Relaxed structures: R-3m KLaTe2(11-20) on P-3m1 La2O2Se(01-11)

1 cell of KLaTe2(11-20) on 2 of La2O2Se(01-11), with [1-100] along [2-1-10]; the film is strained by +3.8% and −4.8% in the plane and −0.6% along its normal. The learned potential PET-MAD placed the film on the substrate, for up to three pairs of terminations. DFT then relaxed up to 6 Å on each side of the interface, with the rest of the substrate held and the rest of the film rigid, and the same atoms of each slab alone.

The interface (8 K, 32 La, 24 O, 12 Se and 16 Te atoms), relaxed in r2SCAN+rVV10:
92
Lattice="-8.148 0 0 2.037 -7.9754 0 0 0 50.4" pbc="T T F"
O -6.114 -4.675 7.249
O -2.04 -4.675 7.249
Se -4.076 -0.221 7.733
Se -0.002 -0.221 7.733
La -4.08 -5.737 7.773
La -0.006 -5.737 7.773
La -6.113 -2.572 8.159
La -2.039 -2.572 8.159
O -4.074 -3.591 8.927
O -0.001 -3.591 8.927
O -4.076 -6.259 10.116
O -0.002 -6.259 10.116
La -6.115 -7.34 10.869
La -2.041 -7.34 10.869
Se -6.113 -1.725 11.064
Se -2.039 -1.725 11.064
La -4.075 -4.112 11.231
La -0.001 -4.112 11.231
O -6.111 -5.186 11.954
O -2.037 -5.186 11.954
O -6.111 -7.814 13.281
O -2.037 -7.814 13.281
La -6.111 -0.924 14.057
La -2.037 -0.924 14.057
Se -4.074 -3.293 14.2
Se 0 -3.293 14.2
La -6.111 -5.662 14.343
La -2.037 -5.662 14.343
O -4.074 -6.747 15.119
O 0 -6.747 15.119
O -6.111 -1.4 16.445
O -2.037 -1.4 16.445
La -4.074 -2.485 17.221
La 0 -2.485 17.221
Se -6.111 -4.854 17.364
Se -2.037 -4.854 17.364
La -4.074 -7.222 17.507
La 0 -7.222 17.507
O -4.074 -0.333 18.283
O 0 -0.333 18.283
O 0.004 -2.952 19.595
O -4.078 -2.949 19.603
La -6.125 -4.036 20.343
La -2.019 -4.029 20.381
Se -4.07 -6.387 20.52
Se -0.004 -6.421 20.524
La -4.072 -0.81 20.696
La 0 -0.785 20.684
O -6.119 -1.886 21.443
O -2.029 -1.851 21.411
O -6.254 -4.545 22.684
O -1.871 -4.547 22.715
La -4.096 -5.536 23.427
La 0.028 -5.655 23.506
Se -8.098 -0.024 23.744
Se -2.094 -7.875 23.819
O -4.062 -3.313 23.848
La -6.095 -2.4 23.759
La -2.033 -2.331 23.802
O -0.052 -3.514 24.773
Te -5.474 -5.205 26.591
K -3.067 -7.61 26.961
La 0.005 -3.557 27.019
Te -2.543 -1.774 27.053
K 1.127 -7.519 29.09
La -4.045 -3.622 29.095
Te -1.435 -5.444 29.15
Te -6.638 -1.79 29.202
K -3.025 -7.607 31.483
Te -5.488 -5.384 31.484
La 0.03 -3.622 31.484
Te -2.603 -1.859 31.483
K 1.049 -7.607 33.815
Te -1.414 -5.384 33.816
La -4.044 -3.622 33.816
Te -6.677 -1.859 33.815
K -3.025 -7.607 36.146
Te -5.488 -5.384 36.148
La 0.03 -3.622 36.148
Te -2.603 -1.859 36.146
K 1.049 -7.607 38.478
Te -1.414 -5.384 38.479
La -4.044 -3.622 38.48
Te -6.677 -1.859 38.478
K -3.023 -7.609 40.848
Te -5.515 -5.438 40.797
Te -2.573 -1.807 40.796
La 0.033 -3.62 40.983
La -4.044 -3.624 42.812
K 1.049 -7.608 43.152
Te -1.542 -5.354 43.183
Te -6.541 -1.886 43.176

The strained slab of R-3m KLaTe2(11-20) alone (8 K, 8 La and 16 Te atoms), relaxed in r2SCAN+rVV10:
32
Lattice="-8.148 0 0 2.037 -7.9754 0 0 0 30.24" pbc="T T F"
K -3.022 -7.604 6.925
Te -5.589 -5.317 6.93
Te -2.492 -1.915 6.932
La 0.032 -3.618 7.27
K 1.052 -7.605 9.233
La -4.042 -3.617 9.161
Te -1.432 -5.443 9.31
Te -6.652 -1.793 9.311
K -3.022 -7.603 11.622
Te -5.485 -5.38 11.623
La 0.033 -3.618 11.623
Te -2.6 -1.855 11.622
K 1.052 -7.603 13.954
Te -1.411 -5.38 13.955
La -4.041 -3.618 13.955
Te -6.674 -1.855 13.953
K -3.022 -7.603 16.285
Te -5.485 -5.38 16.286
La 0.033 -3.618 16.287
Te -2.6 -1.855 16.285
K 1.052 -7.603 18.617
Te -1.411 -5.38 18.618
La -4.041 -3.618 18.618
Te -6.674 -1.855 18.617
Te -5.513 -5.435 20.936
Te -2.57 -1.804 20.934
K -3.021 -7.606 20.987
La 0.036 -3.616 21.122
La -4.041 -3.621 22.951
K 1.052 -7.604 23.29
Te -1.539 -5.351 23.322
Te -6.538 -1.882 23.315
